Relaxed structures from a DFT study of Si on Ga's site at the threading edge (a-type) dislocation in GaN (P63mc)

They can include metastable forms and reference structures, such as a clean host or a free molecule. Learned potentials proposed many of the starting structures, and made any amorphous part.

The defect in the dipole's cell (Ga339N340Si, charge +1), relaxed in r2SCAN:
680
Lattice="27.1054 0 -0.0001 1.511 27.6512 -0.0001 0 0 10.3674" pbc="T T T"
Ga 4.121 4.734 -0.001
Ga 7.867 4.752 0
Ga 19.522 7.016 0
Ga 22.72 7.038 -0.001
Ga 17.978 9.82 0.005
Ga 21.074 9.772 0.007
Ga 14.91 9.947 0.003
Ga 24.161 9.862 0.005
Ga 27.196 10.046 0.003
Ga 11.895 10.132 0
Ga 19.536 12.549 0.018
Ga 22.563 12.57 0.019
Ga 16.497 12.697 0.011
Ga 25.589 12.767 0.01
Ga 13.502 12.897 0.002
Ga 1.444 13.056 0.001
Ga 10.527 13.125 -0.001
Ga 18.06 15.444 0.018
Ga 24.013 15.487 0.018
Ga 15.091 15.665 0.002
Ga 26.969 15.767 0.002
Ga 12.087 15.864 0.001
Ga 2.889 15.973 0.001
Ga 9.049 16.015 0
Ga 5.967 16.055 -0.001
Ga 19.642 18.079 0.016
Ga 22.42 18.095 0.017
Ga 16.732 18.422 0.008
Ga 25.328 18.482 0.008
Ga 13.702 18.607 0.004
Ga 1.269 18.683 0.004
Ga 10.625 18.747 0.002
Ga 4.376 18.795 0.001
Ga 7.507 18.815 0
Ga 18.849 21.101 0.002
Ga 23.21 21.123 0.001
Ga 15.574 21.289 -0.001
Ga 26.5 21.335 0
Ga 21.031 23.695 0.006
Ga 17.528 23.893 0.003
Ga 24.543 23.911 0.004
Ga 14.144 24.078 -0.001
Ga 27.947 24.101 -0.001
Ga 15.942 26.66 0
Ga 26.138 26.664 0
Ga 2.441 26.842 -0.001
N 21.037 15.293 1.759
N 5.211 7.797 1.95
N 17.98 9.826 1.949
N 24.167 9.869 1.948
N 14.908 9.96 1.949
N 11.879 10.148 1.945
N 27.209 10.057 1.945
N 3.033 10.378 1.923
N 8.943 10.42 1.923
N 5.987 10.651 1.899
N 19.531 12.567 1.944
N 22.568 12.588 1.943
N 16.507 12.71 1.949
N 25.578 12.779 1.947
N 13.512 12.919 1.946
N 1.433 13.069 1.939
N 10.534 13.138 1.938
N 4.436 13.294 1.929
N 7.526 13.315 1.928
N 18.054 15.434 1.943
N 24.016 15.476 1.942
N 15.092 15.685 1.946
N 26.965 15.782 1.943
N 12.093 15.881 1.943
N 2.881 15.99 1.939
N 9.059 16.032 1.939
N 5.968 16.069 1.939
N 19.572 18.099 1.919
N 22.488 18.116 1.919
N 16.696 18.439 1.945
N 25.36 18.496 1.944
N 13.687 18.621 1.945
N 1.282 18.694 1.944
N 4.381 18.801 1.945
N 7.51 18.821 1.945
N 10.624 18.757 1.945
N 18.593 21.146 1.931
N 23.46 21.166 1.931
N 15.494 21.299 1.95
N 26.577 21.34 1.949
N 19.521 1.533 1.963
N 16.194 1.589 1.964
N 22.856 1.576 1.964
N 12.82 1.746 1.963
N 26.248 1.726 1.963
N 2.558 1.91 1.966
N 9.423 1.925 1.966
N 5.994 2.086 1.972
N 17.882 4.282 1.959
N 21.164 4.268 1.959
N 24.471 4.338 1.96
N 14.588 4.375 1.96
N 0.728 4.497 1.962
N 11.244 4.536 1.963
N 4.166 4.707 1.971
N 7.819 4.726 1.971
N 19.524 7.015 1.955
N 22.733 7.036 1.955
N 16.325 7.081 1.955
N 25.952 7.15 1.955
N 13.122 7.216 1.955
N 2.091 7.362 1.952
N 9.893 7.414 1.952
N 6.78 7.808 1.95
N 21.077 9.787 1.951
N 12.317 21.447 1.952
N 2.676 21.482 1.951
N 9.114 21.537 1.952
N 5.897 21.55 1.952
N 21.031 23.635 1.981
N 17.516 23.881 1.968
N 24.554 23.895 1.968
N 14.139 24.061 1.96
N 27.953 24.079 1.96
N 4.197 24.222 1.959
N 10.809 24.21 1.959
N 7.507 24.268 1.959
N 19.352 26.46 1.969
N 22.713 26.46 1.969
N 15.943 26.636 1.964
N 26.138 26.635 1.964
N 2.44 26.813 1.962
N 12.556 26.814 1.963
N 5.83 26.967 1.965
N 9.18 26.967 1.965
Ga 19.915 19.933 2.506
Ga 22.141 19.949 2.505
Ga 17.85 0.674 2.59
Ga 21.192 0.673 2.59
Ga 14.473 0.827 2.591
Ga 24.584 0.823 2.591
Ga 0.887 1 2.592
Ga 11.085 1.004 2.592
Ga 4.307 1.17 2.589
Ga 7.681 1.172 2.589
Ga 16.217 3.439 2.59
Ga 19.52 3.382 2.591
Ga 22.83 3.423 2.591
Ga 12.882 3.589 2.591
Ga 26.185 3.565 2.591
Ga 2.482 3.751 2.595
Ga 9.499 3.768 2.595
Ga 5.995 3.966 2.596
Ga 17.908 6.124 2.593
Ga 21.135 6.108 2.593
Ga 14.686 6.218 2.591
Ga 24.374 6.177 2.592
Ga 0.528 6.332 2.59
Ga 11.449 6.377 2.59
Ga 3.819 6.53 2.591
Ga 8.175 6.553 2.592
Ga 19.518 8.848 2.598
Ga 16.401 8.919 2.597
Ga 22.651 8.868 2.598
Ga 25.757 8.982 2.597
Ga 13.323 9.058 2.596
Ga 1.701 9.186 2.597
Ga 10.291 9.246 2.595
Ga 4.611 9.553 2.588
Ga 7.378 9.57 2.587
Ga 17.977 11.65 2.604
Ga 21.057 11.603 2.609
Ga 24.134 11.691 2.603
Ga 14.942 11.799 2.597
Ga 27.155 11.895 2.596
Ga 11.945 11.998 2.592
Ga 3.009 12.197 2.592
Ga 8.973 12.241 2.59
Ga 5.988 12.406 2.59
Ga 19.512 14.378 2.574
Ga 22.576 14.398 2.575
Ga 16.497 14.539 2.601
Ga 25.585 14.606 2.6
Ga 13.525 14.766 2.592
Ga 1.437 14.898 2.592
Ga 10.53 14.969 2.591
Ga 4.446 15.098 2.592
Ga 7.507 15.12 2.592
Ga 21.036 17.09 2.564
Ga 18.049 17.253 2.604
Ga 24.021 17.294 2.604
Ga 15.127 17.534 2.594
Ga 26.94 17.62 2.595
Ga 12.114 17.719 2.592
Ga 2.862 17.813 2.593
Ga 5.952 17.891 2.591
Ga 9.052 17.856 2.591
Ga 16.981 20.267 2.59
Ga 25.083 20.316 2.59
Ga 13.857 20.455 2.587
Ga 28.223 20.52 2.588
Ga 4.307 20.629 2.588
Ga 10.691 20.589 2.588
Ga 7.504 20.651 2.588
Ga 19.16 22.914 2.592
Ga 22.905 22.932 2.591
Ga 15.762 23.122 2.585
Ga 26.317 23.158 2.586
Ga 2.562 23.312 2.587
Ga 12.433 23.28 2.587
Ga 5.864 23.384 2.588
Ga 9.144 23.372 2.588
Ga 21.031 25.546 2.587
Ga 17.6 25.719 2.589
Ga 24.471 25.731 2.59
Ga 14.206 25.897 2.589
Ga 27.884 25.912 2.59
Ga 4.167 26.063 2.589
Ga 7.506 26.111 2.588
Ga 10.837 26.053 2.589
N 17.913 6.13 4.546
N 21.128 6.117 4.546
N 14.712 6.219 4.544
N 24.347 6.184 4.545
N 0.445 6.325 4.54
N 11.535 6.365 4.54
N 3.56 6.49 4.52
N 8.438 6.511 4.521
N 19.517 8.848 4.542
N 16.406 8.911 4.54
N 22.643 8.867 4.541
N 13.343 9.044 4.537
N 25.738 8.973 4.538
N 1.661 9.168 4.532
N 10.334 9.224 4.532
N 4.538 9.539 4.5
N 7.453 9.556 4.5
N 17.974 11.639 4.542
N 21.056 11.601 4.546
N 24.135 11.681 4.541
N 14.941 11.785 4.538
N 27.156 11.883 4.535
N 11.944 11.979 4.536
N 3.002 12.193 4.523
N 8.979 12.235 4.522
N 5.989 12.371 4.51
N 19.512 14.358 4.503
N 22.576 14.378 4.503
N 16.5 14.529 4.539
N 25.583 14.598 4.538
N 13.522 14.748 4.538
N 1.439 14.889 4.532
N 10.525 14.958 4.532
N 4.451 15.082 4.527
N 7.5 15.103 4.527
N 21.038 17.001 4.473
N 18.085 17.244 4.531
N 23.989 17.286 4.53
N 15.151 17.518 4.539
N 26.918 17.61 4.537
N 12.122 17.708 4.539
N 2.854 17.805 4.536
N 9.05 17.847 4.536
N 5.948 17.884 4.535
N 17.135 20.249 4.547
N 24.932 20.302 4.546
N 13.907 20.45 4.547
N 28.175 20.519 4.546
N 4.292 20.633 4.544
N 10.704 20.589 4.545
N 7.502 20.654 4.544
N 5.861 23.399 4.549
N 9.145 23.385 4.55
N 17.847 0.697 4.557
N 21.195 0.697 4.557
N 14.473 0.85 4.555
N 24.583 0.851 4.555
N 0.884 1.029 4.556
N 11.087 1.028 4.556
N 4.311 1.204 4.56
N 7.676 1.204 4.56
N 19.52 3.398 4.552
N 22.828 3.443 4.552
N 16.219 3.455 4.552
N 12.891 3.603 4.552
N 26.175 3.585 4.552
N 2.468 3.766 4.559
N 9.514 3.78 4.559
N 5.995 4.026 4.572
N 20.245 19.848 4.555
N 21.815 19.859 4.554
N 19.209 22.933 4.564
N 22.858 22.952 4.563
N 15.785 23.128 4.555
N 26.295 23.168 4.555
N 2.553 23.329 4.551
N 12.441 23.292 4.552
N 21.032 25.575 4.565
N 17.606 25.738 4.558
N 24.465 25.753 4.557
N 14.209 25.918 4.555
N 27.88 25.938 4.554
N 4.168 26.09 4.555
N 7.505 26.133 4.554
N 10.835 26.076 4.555
Ga 4.885 7.713 5.084
Ga 7.111 7.73 5.085
Ga 16.189 1.613 5.181
Ga 19.521 1.554 5.181
Ga 22.859 1.603 5.181
Ga 12.821 1.769 5.181
Ga 26.247 1.754 5.182
Ga 2.554 1.934 5.182
Ga 9.427 1.946 5.181
Ga 5.995 2.12 5.179
Ga 17.882 4.293 5.181
Ga 21.162 4.281 5.181
Ga 14.593 4.386 5.179
Ga 24.465 4.353 5.179
Ga 0.71 4.509 5.177
Ga 11.263 4.545 5.176
Ga 4.121 4.734 5.183
Ga 7.867 4.752 5.183
Ga 19.522 7.013 5.183
Ga 22.72 7.035 5.183
Ga 16.334 7.077 5.182
Ga 25.91 7.146 5.18
Ga 13.166 7.21 5.178
Ga 1.946 7.351 5.179
Ga 10.043 7.401 5.178
Ga 17.974 9.809 5.189
Ga 21.074 9.771 5.19
Ga 14.909 9.945 5.186
Ga 24.165 9.852 5.19
Ga 27.196 10.044 5.186
Ga 11.894 10.132 5.184
Ga 3.014 10.375 5.178
Ga 8.968 10.416 5.177
Ga 5.99 10.574 5.166
Ga 19.519 12.552 5.191
Ga 22.58 12.573 5.191
Ga 16.493 12.694 5.189
Ga 25.593 12.764 5.188
Ga 13.499 12.898 5.185
Ga 1.446 13.057 5.184
Ga 10.526 13.125 5.182
Ga 4.453 13.266 5.181
Ga 7.514 13.287 5.181
Ga 21.038 15.259 5.185
Ga 18.056 15.422 5.188
Ga 24.016 15.465 5.188
Ga 15.079 15.668 5.188
Ga 26.981 15.77 5.188
Ga 12.081 15.865 5.185
Ga 2.895 15.974 5.185
Ga 9.047 16.015 5.184
Ga 5.969 16.056 5.183
Ga 19.651 18.089 5.186
Ga 22.412 18.106 5.187
Ga 16.73 18.423 5.192
Ga 25.331 18.483 5.192
Ga 13.7 18.608 5.187
Ga 1.271 18.685 5.187
Ga 10.624 18.748 5.185
Ga 4.377 18.796 5.185
Ga 7.507 18.816 5.184
Ga 18.847 21.113 5.187
Ga 23.212 21.135 5.186
Ga 15.573 21.29 5.183
Ga 26.501 21.335 5.183
Ga 12.339 21.449 5.182
Ga 2.654 21.489 5.182
Ga 9.117 21.542 5.182
Ga 5.892 21.558 5.182
Ga 21.031 23.699 5.188
Ga 17.526 23.897 5.187
Ga 24.545 23.915 5.187
Ga 14.143 24.078 5.183
Ga 27.948 24.102 5.183
Ga 4.196 24.243 5.182
Ga 10.808 24.228 5.182
Ga 7.506 24.285 5.182
Ga 19.346 26.493 5.181
Ga 22.719 26.495 5.182
Ga 15.941 26.662 5.184
Ga 26.139 26.665 5.184
Ga 2.441 26.842 5.183
Ga 12.554 26.839 5.182
Ga 5.834 26.993 5.181
Ga 9.176 26.992 5.181
N 19.521 1.533 7.146
N 16.194 1.589 7.147
N 22.856 1.576 7.147
N 12.82 1.746 7.147
N 26.248 1.726 7.147
N 2.558 1.91 7.149
N 9.423 1.925 7.15
N 17.882 4.282 7.143
N 21.164 4.268 7.143
N 24.471 4.338 7.144
N 14.588 4.375 7.144
N 0.728 4.497 7.146
N 11.244 4.536 7.146
N 19.525 7.016 7.139
N 22.732 7.037 7.139
N 16.325 7.081 7.139
N 25.952 7.15 7.139
N 13.122 7.215 7.139
N 2.091 7.362 7.136
N 9.893 7.414 7.136
N 5.211 7.797 7.133
N 6.78 7.808 7.134
N 17.98 9.826 7.135
N 21.077 9.787 7.134
N 24.167 9.868 7.134
N 14.908 9.959 7.133
N 11.879 10.148 7.129
N 27.209 10.057 7.128
N 3.034 10.377 7.107
N 8.943 10.42 7.107
N 5.987 10.651 7.082
N 19.528 12.579 7.137
N 22.571 12.6 7.137
N 16.504 12.708 7.13
N 25.581 12.777 7.127
N 13.511 12.919 7.13
N 1.433 13.069 7.122
N 10.534 13.138 7.121
N 4.437 13.294 7.112
N 7.526 13.316 7.112
N 21.037 15.294 7.102
N 18.059 15.424 7.13
N 24.011 15.465 7.129
N 15.091 15.686 7.133
N 26.966 15.783 7.129
N 12.092 15.881 7.127
N 2.881 15.99 7.124
N 9.059 16.032 7.124
N 5.968 16.069 7.123
N 19.583 18.092 7.109
N 22.477 18.109 7.108
N 16.696 18.44 7.128
N 25.361 18.496 7.127
N 13.688 18.621 7.13
N 1.282 18.694 7.128
N 4.381 18.801 7.128
N 7.51 18.821 7.129
N 10.624 18.757 7.129
N 18.592 21.146 7.118
N 23.461 21.166 7.117
N 15.493 21.299 7.134
N 26.577 21.34 7.133
N 12.317 21.447 7.135
N 2.676 21.482 7.135
N 9.114 21.537 7.136
N 5.897 21.55 7.136
N 14.139 24.061 7.144
N 27.953 24.079 7.144
N 4.197 24.222 7.143
N 10.809 24.21 7.143
N 7.507 24.268 7.143
N 15.943 26.635 7.148
N 26.138 26.634 7.148
N 2.44 26.813 7.146
N 12.556 26.814 7.146
N 5.83 26.967 7.148
N 9.18 26.967 7.149
N 5.994 2.086 7.156
N 4.166 4.707 7.155
N 7.819 4.726 7.155
N 21.031 23.635 7.165
N 17.517 23.881 7.153
N 24.553 23.895 7.152
N 19.352 26.46 7.153
N 22.713 26.46 7.153
Ga 19.915 19.929 7.68
Ga 22.142 19.945 7.679
Ga 17.851 0.674 7.773
Ga 21.192 0.673 7.773
Ga 14.473 0.827 7.775
Ga 24.584 0.823 7.775
Ga 0.887 1 7.776
Ga 11.085 1.004 7.775
Ga 4.307 1.17 7.773
Ga 7.681 1.172 7.773
Ga 16.217 3.439 7.774
Ga 19.52 3.381 7.775
Ga 22.83 3.423 7.774
Ga 12.882 3.589 7.774
Ga 26.185 3.565 7.775
Ga 2.482 3.751 7.779
Ga 9.499 3.768 7.778
Ga 5.995 3.965 7.779
Ga 17.908 6.124 7.776
Ga 21.135 6.108 7.777
Ga 14.686 6.218 7.775
Ga 24.374 6.177 7.776
Ga 0.528 6.332 7.774
Ga 11.449 6.377 7.773
Ga 3.819 6.53 7.775
Ga 8.175 6.553 7.775
Ga 19.519 8.849 7.781
Ga 16.401 8.919 7.78
Ga 22.65 8.869 7.782
Ga 25.757 8.982 7.781
Ga 13.322 9.057 7.779
Ga 1.702 9.185 7.78
Ga 10.291 9.246 7.779
Ga 4.611 9.553 7.772
Ga 7.378 9.57 7.771
Ga 21.057 11.607 7.779
Ga 17.976 11.652 7.78
Ga 24.134 11.694 7.78
Ga 14.942 11.799 7.779
Ga 27.156 11.895 7.778
Ga 11.944 11.998 7.775
Ga 3.009 12.197 7.775
Ga 8.973 12.241 7.774
Ga 5.988 12.406 7.773
Ga 19.521 14.386 7.782
Ga 22.565 14.406 7.782
Ga 16.498 14.536 7.776
Ga 25.584 14.603 7.775
Ga 13.525 14.766 7.776
Ga 1.437 14.898 7.776
Ga 10.53 14.969 7.775
Ga 4.446 15.098 7.776
Ga 7.507 15.12 7.776
Ga 21.036 17.076 7.771
Ga 18.05 17.249 7.771
Ga 24.02 17.29 7.771
Ga 15.128 17.534 7.778
Ga 26.939 17.62 7.778
Ga 12.114 17.719 7.775
Ga 2.862 17.813 7.776
Ga 5.952 17.891 7.775
Ga 9.052 17.856 7.775
Ga 16.98 20.266 7.774
Ga 25.083 20.316 7.774
Ga 13.857 20.455 7.771
Ga 28.223 20.52 7.771
Ga 4.307 20.629 7.772
Ga 10.691 20.589 7.772
Ga 7.504 20.651 7.772
Ga 19.161 22.912 7.776
Ga 22.904 22.93 7.775
Ga 15.762 23.121 7.769
Ga 26.317 23.158 7.769
Ga 2.562 23.312 7.771
Ga 12.433 23.28 7.77
Ga 5.864 23.384 7.772
Ga 9.144 23.372 7.771
Ga 21.031 25.545 7.771
Ga 17.6 25.719 7.773
Ga 24.47 25.73 7.774
Ga 14.206 25.897 7.773
Ga 27.884 25.912 7.774
Ga 4.167 26.063 7.773
Ga 7.506 26.111 7.772
Ga 10.837 26.053 7.773
N 17.847 0.696 9.741
N 21.195 0.697 9.741
N 14.474 0.849 9.739
N 24.582 0.851 9.738
N 0.884 1.029 9.74
N 11.088 1.028 9.74
N 4.311 1.204 9.744
N 7.676 1.204 9.744
N 19.52 3.399 9.736
N 22.828 3.444 9.736
N 16.219 3.456 9.736
N 12.892 3.604 9.736
N 26.175 3.586 9.736
N 2.467 3.767 9.743
N 9.514 3.78 9.743
N 17.914 6.132 9.73
N 21.128 6.119 9.73
N 14.714 6.222 9.728
N 24.347 6.186 9.728
N 0.443 6.328 9.724
N 11.536 6.366 9.724
N 3.56 6.491 9.704
N 8.438 6.511 9.704
N 16.411 8.919 9.725
N 19.517 8.852 9.726
N 22.643 8.872 9.725
N 13.345 9.045 9.721
N 25.734 8.981 9.722
N 1.659 9.169 9.715
N 10.334 9.224 9.716
N 4.538 9.539 9.684
N 7.453 9.556 9.684
N 21.056 11.604 9.718
N 17.988 11.664 9.722
N 24.12 11.705 9.721
N 14.947 11.788 9.722
N 27.15 11.885 9.719
N 11.947 11.979 9.719
N 3 12.193 9.706
N 8.98 12.235 9.706
N 5.988 12.372 9.694
N 16.533 14.529 9.719
N 25.551 14.597 9.718
N 13.534 14.747 9.721
N 1.428 14.888 9.716
N 10.529 14.958 9.716
N 4.447 15.082 9.711
N 7.5 15.103 9.711
N 21.038 16.89 9.741
N 18.091 17.246 9.702
N 23.982 17.288 9.701
N 15.156 17.516 9.723
N 26.912 17.607 9.721
N 12.124 17.707 9.722
N 2.851 17.804 9.72
N 9.051 17.847 9.72
N 5.947 17.884 9.719
N 20.247 19.812 9.731
N 21.813 19.823 9.73
N 17.136 20.246 9.731
N 24.932 20.299 9.73
N 13.908 20.448 9.731
N 28.174 20.517 9.73
N 4.291 20.632 9.728
N 10.705 20.588 9.729
N 7.502 20.653 9.727
N 19.212 22.922 9.749
N 22.855 22.941 9.748
N 15.785 23.126 9.739
N 26.294 23.167 9.738
N 2.552 23.328 9.735
N 12.441 23.291 9.735
N 5.861 23.399 9.733
N 9.145 23.385 9.733
N 21.032 25.572 9.748
N 17.607 25.734 9.742
N 24.464 25.75 9.741
N 14.21 25.917 9.738
N 27.88 25.938 9.738
N 4.168 26.09 9.739
N 7.505 26.133 9.737
N 10.835 26.076 9.739
N 5.995 4.027 9.756
N 19.629 14.43 9.767
N 22.46 14.448 9.766
Ga 4.885 7.713 10.268
Ga 7.111 7.73 10.269
Ga 5.99 10.574 10.349
Ga 16.19 1.613 10.365
Ga 19.521 1.554 10.365
Ga 22.859 1.603 10.365
Ga 12.821 1.769 10.365
Ga 26.246 1.754 10.366
Ga 2.554 1.935 10.365
Ga 9.427 1.946 10.365
Ga 5.995 2.12 10.363
Ga 17.882 4.294 10.365
Ga 21.162 4.282 10.365
Ga 14.594 4.388 10.362
Ga 24.465 4.355 10.363
Ga 0.709 4.51 10.361
Ga 11.264 4.545 10.36
Ga 16.336 7.081 10.365
Ga 13.167 7.211 10.362
Ga 25.908 7.151 10.364
Ga 1.945 7.352 10.363
Ga 10.043 7.401 10.362
Ga 3.013 10.375 10.362
Ga 8.969 10.416 10.361
Ga 4.452 13.265 10.365
Ga 7.514 13.286 10.365
Si 21.039 15.269 10.36
Ga 12.339 21.448 10.366
Ga 2.653 21.488 10.366
Ga 9.118 21.542 10.366
Ga 5.891 21.557 10.366
Ga 4.196 24.243 10.365
Ga 10.808 24.227 10.365
Ga 7.506 24.284 10.365
Ga 19.346 26.492 10.365
Ga 22.718 26.494 10.365
Ga 12.555 26.839 10.366
Ga 5.834 26.993 10.365
Ga 9.176 26.992 10.365
